Relaxed structures: Pm-3n Mo3Ge(100) on Pm-3m Sr3SnO(110)

3 cells of Mo3Ge(100) on 2 of Sr3SnO(110), with [010] along [001]; the film is strained by +4.0% and −1.9% in the plane and −0.4% along its normal. The learned potential PET-MAD placed the film on the substrate, for up to three pairs of terminations. DFT then relaxed up to 6 Å on each side of the interface, with the rest of the substrate held and the rest of the film rigid, and the same atoms of each slab alone.

The interface (15 Ge, 45 Mo, 8 O, 8 Sn and 24 Sr atoms), relaxed in r2SCAN+rVV10:
100
Lattice="5.1311 0 0 0 14.5128 0 0 0 40.32" pbc="T T F"
Sr 2.563 2.227 7.067
Sr 2.563 9.483 7.067
Sr 5.129 7.122 8.408
Sr 5.129 14.379 8.408
O 2.562 0.232 8.485
O 2.562 7.488 8.485
Sn 5.13 3.518 8.604
Sn 5.13 10.774 8.604
Sr 2.566 5.327 10.084
Sr 2.566 12.584 10.084
Sr 2.565 1.677 10.481
Sr 2.565 8.934 10.481
O 2.563 3.62 12.135
Sr 5.13 3.67 12.139
Sn 5.13 7.2 12.12
O 2.563 10.877 12.135
Sr 5.13 10.926 12.139
Sn 5.13 14.456 12.12
Sr 2.566 1.814 13.935
Sr 2.566 5.442 13.935
Sr 2.566 9.07 13.935
Sr 2.566 12.699 13.935
Sn 5.129 3.561 15.735
O 2.564 7.24 15.732
Sn 5.129 10.819 15.729
O 2.564 14.498 15.739
Sr 5.129 0.028 15.768
Sr 5.129 7.288 15.758
Sr 2.563 5.255 17.369
Sr 2.563 12.498 17.377
Sr 2.561 8.979 17.748
Sr 2.561 1.75 17.782
O 2.561 3.728 19.189
O 2.561 10.968 19.167
Sn 5.123 0.042 19.434
Sn 5.125 7.121 19.371
Sr 5.126 10.513 19.639
Sr 5.127 3.459 19.717
Sr 2.559 5.572 20.735
Sr 2.557 12.956 20.703
Mo 5.118 1.016 22.188
Mo 5.121 7.21 22.307
Mo 5.119 11.707 22.605
Ge 2.552 1.952 23.383
Ge 2.553 11.594 23.404
Ge 2.553 6.837 23.49
Mo 1.228 9.24 23.595
Mo 3.876 9.24 23.595
Mo 1.309 4.384 23.674
Mo 3.795 4.383 23.674
Mo 1.267 14.012 23.702
Mo 3.837 14.012 23.702
Mo 5.117 1.979 24.659
Mo 5.117 6.772 24.738
Mo 5.117 11.638 24.872
Mo 2.552 0.747 26.012
Mo 2.551 3.148 25.975
Ge 5.117 4.371 26.024
Mo 2.551 5.592 25.997
Mo 2.551 8.004 25.982
Ge 5.117 9.196 26.013
Mo 2.552 10.426 25.984
Mo 2.551 12.819 26.037
Ge 5.117 14.076 26.042
Mo 5.117 1.963 27.172
Mo 5.117 6.8 27.221
Mo 5.117 11.623 27.299
Ge 2.551 1.957 28.447
Mo 1.27 4.375 28.447
Mo 3.833 4.375 28.447
Ge 2.551 6.794 28.447
Mo 1.27 9.213 28.447
Mo 3.833 9.213 28.447
Ge 2.551 11.632 28.447
Mo 1.27 14.051 28.447
Mo 3.833 14.05 28.447
Mo 5.117 1.956 29.716
Mo 5.117 6.794 29.716
Mo 5.117 11.631 29.716
Mo 2.553 0.754 30.85
Mo 2.552 3.161 30.85
Ge 5.118 4.376 30.793
Mo 2.553 5.592 30.85
Mo 2.552 7.999 30.85
Ge 5.118 9.213 30.793
Mo 2.553 10.429 30.85
Mo 2.552 12.836 30.85
Ge 5.118 14.051 30.793
Mo 5.121 1.956 32.274
Mo 5.121 6.793 32.274
Mo 5.121 11.631 32.274
Mo 1.291 4.373 33.047
Mo 3.819 4.377 33.05
Mo 1.291 9.211 33.047
Mo 3.819 9.214 33.05
Mo 1.291 14.049 33.047
Mo 3.819 14.052 33.05
Ge 2.555 1.958 33.268
Ge 2.555 6.796 33.268
Ge 2.555 11.633 33.268

The strained slab of Pm-3n Mo3Ge(100) alone (15 Ge and 45 Mo atoms), relaxed in r2SCAN+rVV10:
60
Lattice="5.1311 0 0 0 14.5128 0 0 0 24" pbc="T T F"
Mo 5.112 1.963 6.626
Mo 5.112 6.739 6.622
Mo 5.112 11.582 6.627
Ge 2.546 1.952 7.413
Ge 2.547 6.8 7.426
Ge 2.546 11.638 7.406
Mo 1.255 4.372 7.716
Mo 3.837 4.372 7.716
Mo 1.258 9.213 7.718
Mo 3.833 9.214 7.718
Mo 1.261 14.046 7.719
Mo 3.831 14.046 7.719
Mo 5.111 1.95 8.906
Mo 5.111 6.787 8.907
Mo 5.111 11.624 8.905
Mo 2.546 0.748 10.061
Mo 2.546 3.15 10.067
Ge 5.111 4.369 10.119
Mo 2.546 5.586 10.065
Mo 2.546 7.987 10.061
Ge 5.111 9.208 10.116
Mo 2.546 10.424 10.064
Mo 2.546 12.826 10.062
Ge 5.111 14.044 10.114
Mo 5.112 1.948 11.379
Mo 5.112 6.79 11.379
Mo 5.112 11.627 11.38
Ge 2.546 1.95 12.547
Mo 1.264 4.368 12.547
Mo 3.828 4.368 12.547
Ge 2.546 6.787 12.547
Mo 1.264 9.206 12.547
Mo 3.828 9.206 12.547
Ge 2.546 11.625 12.547
Mo 1.264 14.044 12.547
Mo 3.828 14.043 12.547
Mo 5.111 1.949 13.816
Mo 5.111 6.787 13.816
Mo 5.111 11.624 13.816
Mo 2.548 0.747 14.95
Mo 2.546 3.154 14.95
Ge 5.112 4.369 14.893
Mo 2.548 5.585 14.95
Mo 2.546 7.992 14.95
Ge 5.112 9.207 14.893
Mo 2.548 10.422 14.95
Mo 2.546 12.829 14.95
Ge 5.112 14.044 14.893
Mo 5.115 1.949 16.374
Mo 5.115 6.786 16.374
Mo 5.115 11.624 16.374
Mo 1.285 4.366 17.147
Mo 1.285 9.204 17.147
Mo 1.285 14.042 17.147
Mo 3.813 4.37 17.15
Mo 3.813 9.207 17.15
Mo 3.813 14.045 17.15
Ge 2.55 1.951 17.368
Ge 2.55 6.789 17.368
Ge 2.55 11.626 17.368

The interface (15 Ge, 45 Mo, 8 O, 8 Sn and 24 Sr atoms), relaxed in r2SCAN+rVV10:
100
Lattice="5.1311 0 0 0 14.5128 0 0 0 40.32" pbc="T T F"
Sr 2.563 2.227 6.786
Sr 2.563 9.483 6.786
Sr 5.129 7.122 8.127
Sr 5.129 14.379 8.127
O 2.562 0.232 8.204
O 2.562 7.488 8.204
Sn 5.13 3.518 8.323
Sn 5.13 10.774 8.323
Sr 2.566 5.327 9.803
Sr 2.566 12.584 9.803
Sr 2.565 1.677 10.199
Sr 2.565 8.934 10.199
Sn 5.13 7.2 11.838
Sn 5.13 14.456 11.838
O 2.563 3.62 11.853
Sr 5.13 3.67 11.858
O 2.563 10.877 11.853
Sr 5.13 10.926 11.858
Sr 2.566 1.814 13.653
Sr 2.566 5.442 13.653
Sr 2.566 9.07 13.653
Sr 2.566 12.699 13.653
Sr 0 0.075 15.437
Sn 0 3.538 15.449
Sr 0.001 7.177 15.401
O 2.566 7.261 15.359
Sn 0 10.889 15.452
O 2.566 14.453 15.517
Sr 2.565 12.535 17.146
Sr 2.567 9.017 17.209
Sr 2.568 5.264 17.274
Sr 2.568 1.746 17.708
Sn 0.002 7.185 18.763
O 2.565 10.846 18.849
O 2.553 3.664 18.91
Sr 0.002 10.498 19.259
Sr 0.013 3.756 19.599
Sn 0.003 0.091 19.912
Sr 2.568 7.328 20.639
Sr 2.567 12.417 20.652
Mo 0.005 1.386 22.712
Ge 2.571 4.94 22.707
Ge 2.571 9.831 22.726
Ge 2.57 0.197 22.778
Mo 0.005 6.147 22.831
Mo 0.005 8.664 22.822
Mo 0.004 13.457 22.753
Mo 0.005 3.784 22.912
Mo 0.005 11.028 22.874
Mo 2.571 2.567 23.721
Mo 2.571 7.393 23.772
Mo 2.571 12.261 23.777
Mo 1.277 0.146 25.143
Mo 3.864 0.146 25.143
Mo 1.293 9.819 25.148
Mo 3.849 9.819 25.148
Ge 0.006 2.537 25.174
Mo 1.296 4.988 25.153
Mo 3.845 4.988 25.153
Ge 0.005 7.403 25.153
Ge 0.006 12.259 25.173
Mo 2.571 2.57 26.257
Mo 2.571 7.402 26.259
Mo 2.571 12.238 26.264
Ge 2.57 0.148 27.571
Mo 0.007 1.359 27.571
Mo 0.003 3.775 27.57
Ge 2.57 4.986 27.571
Mo 0.007 6.197 27.571
Mo 0.003 8.612 27.57
Ge 2.57 9.823 27.571
Mo 0.007 11.034 27.571
Mo 0.003 13.45 27.57
Mo 2.573 2.566 28.778
Mo 2.573 7.403 28.778
Mo 2.573 12.241 28.778
Mo 1.319 0.148 30.038
Mo 3.826 0.149 30.036
Ge 0.009 2.571 29.986
Mo 1.319 4.985 30.038
Mo 3.826 4.987 30.036
Ge 0.009 7.408 29.986
Mo 1.319 9.823 30.038
Mo 3.826 9.825 30.036
Ge 0.009 12.246 29.986
Mo 2.572 2.568 31.259
Mo 2.572 7.406 31.259
Mo 2.572 12.243 31.259
Mo 0.006 1.355 32.366
Mo 0.003 3.78 32.377
Mo 0.006 6.193 32.366
Mo 0.003 8.617 32.377
Mo 0.006 11.031 32.366
Mo 0.003 13.455 32.377
Ge 2.565 0.153 32.792
Ge 2.565 4.991 32.792
Ge 2.565 9.828 32.792
Mo 2.579 2.572 33.556
Mo 2.579 7.409 33.556
Mo 2.579 12.247 33.556

The strained slab of Pm-3n Mo3Ge(100) alone (15 Ge and 45 Mo atoms), relaxed in r2SCAN+rVV10:
60
Lattice="5.1311 0 0 0 14.5128 0 0 0 24" pbc="T T F"
Ge 2.574 0.142 6.509
Ge 2.574 4.98 6.509
Ge 2.574 9.818 6.509
Mo 0.009 1.321 6.75
Mo 0.008 3.8 6.75
Mo 0.009 6.158 6.75
Mo 0.008 8.638 6.75
Mo 0.009 10.996 6.75
Mo 0.008 13.476 6.75
Mo 2.573 2.561 7.542
Mo 2.574 7.399 7.542
Mo 2.573 12.236 7.542
Mo 1.303 0.142 8.993
Mo 3.842 0.142 8.994
Ge 0.007 2.561 9.035
Mo 1.303 4.979 8.993
Mo 3.842 4.979 8.994
Ge 0.007 7.398 9.035
Mo 1.303 9.817 8.993
Mo 3.842 9.817 8.994
Ge 0.007 12.236 9.035
Mo 2.573 2.561 10.109
Mo 2.573 7.399 10.109
Mo 2.573 12.236 10.109
Ge 2.571 0.142 11.416
Mo 0.008 1.353 11.416
Mo 0.004 3.769 11.416
Ge 2.571 4.98 11.416
Mo 0.008 6.191 11.416
Mo 0.004 8.606 11.416
Ge 2.571 9.818 11.416
Mo 0.008 11.028 11.416
Mo 0.004 13.444 11.416
Mo 2.575 2.56 12.623
Mo 2.575 7.398 12.623
Mo 2.575 12.235 12.623
Ge 0.01 2.565 13.832
Ge 0.01 7.402 13.832
Ge 0.01 12.24 13.832
Mo 1.32 0.142 13.884
Mo 3.827 0.144 13.882
Mo 1.32 4.979 13.884
Mo 3.827 4.981 13.882
Mo 1.32 9.817 13.884
Mo 3.827 9.819 13.882
Mo 2.573 2.562 15.105
Mo 2.573 7.4 15.105
Mo 2.573 12.238 15.105
Mo 0.007 1.349 16.212
Mo 0.004 3.774 16.222
Mo 0.007 6.187 16.212
Mo 0.004 8.611 16.222
Mo 0.007 11.025 16.212
Mo 0.004 13.449 16.222
Ge 2.566 0.147 16.638
Ge 2.566 4.985 16.638
Ge 2.566 9.822 16.638
Mo 2.58 2.566 17.402
Mo 2.58 7.403 17.402
Mo 2.58 12.241 17.402
